Relaxed structures: P6/mmm YGa2(10-11) on P21/m Ta2Se3(10-1)

6 cells of YGa2(10-11) on 4 of Ta2Se3(10-1), with [2-1-1-3] along [121]; the film is strained by +3.1% and −3.9% in the plane and +0.8% along its normal. The learned potential PET-MAD placed the film on the substrate, for up to three pairs of terminations. DFT then relaxed up to 6 Å on each side of the interface, with the rest of the substrate held and the rest of the film rigid, and the same atoms of each slab alone.

The interface (60 Ga, 48 Se, 32 Ta and 30 Y atoms), relaxed in r2SCAN+rVV10:
170
Lattice="6.8299 9.912 0 -6.8299 9.912 0 0 0 38.4" pbc="T T F"
Se -4.264 6.409 7.584
Se -0.85 6.409 7.584
Se 2.565 6.409 7.584
Se -0.85 16.321 7.584
Se -5.971 9.642 7.715
Se -2.556 9.642 7.715
Se 0.859 9.642 7.715
Se 4.274 9.642 7.715
Se 0.859 3.419 8.01
Se -2.556 13.331 8.01
Se 0.859 13.331 8.01
Se 4.274 13.331 8.01
Ta -0.848 1.585 8.532
Ta -4.263 11.497 8.532
Ta -0.848 11.497 8.532
Ta 2.567 11.497 8.532
Ta -4.267 8.292 9.298
Ta -0.852 8.292 9.298
Ta 2.563 8.292 9.298
Ta -0.852 18.204 9.298
Ta -2.559 5.808 9.409
Ta 0.856 5.808 9.409
Ta -2.559 15.72 9.409
Ta 0.856 15.72 9.409
Ta 0.857 2.616 10.548
Ta -2.557 12.528 10.548
Ta 0.857 12.528 10.548
Ta 4.272 12.528 10.548
Se -4.264 10.612 10.875
Se -0.849 10.612 10.875
Se 2.566 10.612 10.875
Se 5.981 10.612 10.875
Se -2.559 7.702 11.084
Se 0.856 7.702 11.084
Se 4.27 7.702 11.084
Se 0.856 17.614 11.084
Se -0.849 4.604 11.184
Se 2.566 4.604 11.184
Se -0.849 14.515 11.184
Se 2.566 14.516 11.184
Se 0.835 2.513 13.468
Se 0.866 12.422 13.478
Se -0.845 9.247 13.626
Se 5.93 9.232 13.631
Se -4.316 9.282 13.607
Se 2.564 9.256 13.617
Se -2.576 12.378 13.581
Se 4.266 12.381 13.561
Se -2.59 6.327 13.942
Se 0.857 6.305 13.947
Se 4.246 6.27 13.958
Se 0.83 16.201 13.966
Ta -0.883 4.449 14.273
Ta 2.543 4.41 14.333
Ta -0.871 14.321 14.31
Ta 2.564 14.348 14.306
Ta -0.67 1.241 15.259
Ta 2.358 11.138 15.302
Ta -4.533 11.164 15.3
Ta -0.641 11.154 15.268
Ta 0.888 8.643 15.43
Ta 4.213 8.579 15.423
Ta -2.61 8.669 15.372
Ta 0.83 18.547 15.409
Ta -2.47 5.447 16.356
Ta 0.787 5.475 16.393
Ta -2.537 15.296 16.374
Ta 0.921 15.301 16.402
Se -0.82 3.518 16.719
Se -0.81 13.436 16.787
Se 2.645 13.451 16.78
Se -4.335 13.526 16.896
Se -4.252 7.373 17.032
Se -0.887 7.51 16.974
Se 4.256 10.518 17.003
Se -2.596 10.605 16.969
Se -0.87 17.234 17.005
Se 2.567 7.322 17.15
Se -6.026 10.394 17.233
Se 0.823 10.457 17.249
Ga -0.329 5.612 19.117
Ga 0.855 14.293 19.233
Y 0.449 8.607 19.459
Ga -2.378 9.197 19.488
Ga 3.223 10.833 19.464
Y -1.848 12.109 19.453
Ga -4.743 12.436 19.532
Ga -1.338 17.453 19.479
Y 2.548 5.443 19.551
Y 3.746 13.705 19.642
Y 6.126 10.47 19.711
Y 1.556 17.055 19.695
Ga -2.272 6.764 19.977
Ga -1.311 15.067 19.953
Ga 1.22 12.025 20.149
Ga -0.025 3.468 20.156
Ga 3.455 8.565 20.209
Ga -4.469 10.142 20.232
Ga -0.206 10.809 21.727
Ga -3.51 5.907 21.92
Ga 2.074 7.51 21.869
Ga -2.492 14.116 21.864
Ga -1.274 2.614 22.019
Ga -5.805 9.215 22
Y -0.495 5.636 22.353
Y 2.862 10.585 22.427
Y 0.569 13.916 22.386
Y -1.678 17.147 22.413
Y -2.808 8.889 22.489
Y -5.103 12.226 22.495
Ga 0.294 8.739 22.84
Ga 3.643 13.648 22.833
Ga 2.586 5.419 22.886
Ga 5.958 10.341 22.859
Ga -1.939 12.019 22.857
Ga 1.437 16.948 22.855
Ga 1.272 4.443 24.654
Ga -1.004 7.747 24.654
Ga 4.687 9.399 24.654
Ga -3.281 11.051 24.654
Ga 2.41 12.703 24.654
Ga 0.134 16.007 24.654
Y -1.35 2.55 25.121
Y -3.626 5.854 25.121
Y 2.065 7.506 25.121
Y -5.903 9.158 25.121
Y -0.211 10.81 25.121
Y -2.488 14.114 25.121
Ga -0.558 5.609 25.592
Ga -2.834 8.913 25.592
Ga 2.857 10.565 25.592
Ga -5.111 12.217 25.592
Ga 0.581 13.869 25.592
Ga -1.696 17.173 25.592
Ga 0.47 1.387 27.413
Ga -1.806 4.691 27.413
Ga 3.885 6.343 27.413
Ga -4.083 7.995 27.413
Ga 1.609 9.647 27.413
Ga -0.668 12.951 27.413
Y 1.26 4.45 27.81
Y -1.017 7.754 27.81
Y 4.675 9.406 27.81
Y -3.293 11.058 27.81
Y 2.398 12.71 27.81
Y 0.122 16.014 27.81
Ga -1.457 2.484 28.292
Ga -3.734 5.788 28.292
Ga 1.958 7.44 28.292
Ga -6.011 9.092 28.292
Ga -0.319 10.744 28.292
Ga -2.595 14.048 28.292
Ga 0.735 6.532 30.26
Ga -1.541 9.836 30.26
Ga 4.15 11.488 30.26
Ga -3.818 13.14 30.26
Ga 1.874 14.792 30.26
Ga -0.403 18.096 30.26
Y 0.345 1.316 30.509
Y -1.931 4.62 30.509
Y 3.76 6.272 30.509
Y -4.208 7.924 30.509
Y 1.484 9.576 30.509
Y -0.793 12.88 30.509
Ga 0.89 4.181 30.921
Ga -1.387 7.485 30.921
Ga 4.305 9.137 30.921
Ga -3.663 10.789 30.921
Ga 2.029 12.441 30.921
Ga -0.248 15.745 30.921

The strained slab of P6/mmm YGa2(10-11) alone (60 Ga and 30 Y atoms), relaxed in r2SCAN+rVV10:
90
Lattice="6.8299 9.912 0 -6.8299 9.912 0 0 0 25.6" pbc="T T F"
Ga -0.271 5.872 6.967
Ga -2.548 9.175 6.967
Ga 3.143 10.828 6.967
Ga -4.825 12.48 6.967
Ga 0.867 14.131 6.967
Ga -1.41 17.436 6.967
Y 2.559 5.436 7.397
Y 0.282 8.74 7.397
Y 5.974 10.392 7.397
Y -1.995 12.044 7.397
Y 3.697 13.696 7.397
Y 1.42 17 7.397
Ga -0.067 3.559 7.693
Ga -2.343 6.863 7.694
Ga 3.348 8.514 7.693
Ga -4.62 10.166 7.693
Ga 1.072 11.818 7.694
Ga -1.205 15.122 7.693
Ga -1.372 2.587 9.559
Ga -3.648 5.892 9.559
Ga 2.043 7.543 9.559
Ga -5.925 9.196 9.559
Ga -0.234 10.847 9.559
Ga -2.51 14.152 9.559
Y -0.594 5.628 10.09
Y -2.87 8.932 10.09
Y 2.821 10.583 10.09
Y -5.147 12.235 10.09
Y 0.545 13.888 10.09
Y -1.732 17.191 10.09
Ga 2.541 5.445 10.579
Ga 0.264 8.749 10.579
Ga 5.956 10.401 10.579
Ga -2.013 12.053 10.579
Ga 3.679 13.705 10.579
Ga 1.402 17.009 10.579
Ga 1.224 4.458 12.335
Ga -1.052 7.762 12.335
Ga 4.639 9.414 12.335
Ga -3.329 11.066 12.335
Ga 2.363 12.718 12.335
Ga 0.086 16.022 12.335
Y -1.397 2.565 12.802
Y -3.674 5.869 12.802
Y 2.017 7.521 12.802
Y -5.951 9.173 12.802
Y -0.259 10.825 12.802
Y -2.536 14.129 12.802
Ga -0.605 5.624 13.274
Ga -2.882 8.928 13.274
Ga 2.81 10.58 13.274
Ga -5.159 12.232 13.274
Ga 0.533 13.884 13.274
Ga -1.744 17.188 13.274
Ga 0.422 1.402 15.095
Ga -1.854 4.706 15.095
Ga 3.837 6.358 15.095
Ga -4.131 8.01 15.095
Ga 1.561 9.662 15.095
Ga -0.716 12.966 15.095
Y 1.212 4.465 15.491
Y -1.064 7.77 15.491
Y 4.627 9.421 15.491
Y -3.341 11.073 15.491
Y 2.351 12.726 15.491
Y 0.074 16.029 15.491
Ga -1.505 2.499 15.973
Ga -3.781 5.803 15.973
Ga 1.91 7.455 15.973
Ga -6.058 9.107 15.973
Ga -0.367 10.759 15.973
Ga -2.643 14.063 15.973
Ga 0.688 6.547 17.942
Ga -1.589 9.851 17.942
Ga 4.103 11.503 17.942
Ga -3.865 13.155 17.942
Ga 1.826 14.807 17.942
Ga -0.451 18.111 17.942
Y 0.298 1.331 18.19
Y -1.979 4.635 18.19
Y 3.713 6.287 18.19
Y -4.256 7.939 18.19
Y 1.436 9.591 18.19
Y -0.841 12.895 18.19
Ga 0.842 4.196 18.602
Ga -1.434 7.5 18.602
Ga 4.257 9.152 18.602
Ga -3.711 10.804 18.602
Ga 1.981 12.456 18.602
Ga -0.296 15.76 18.602
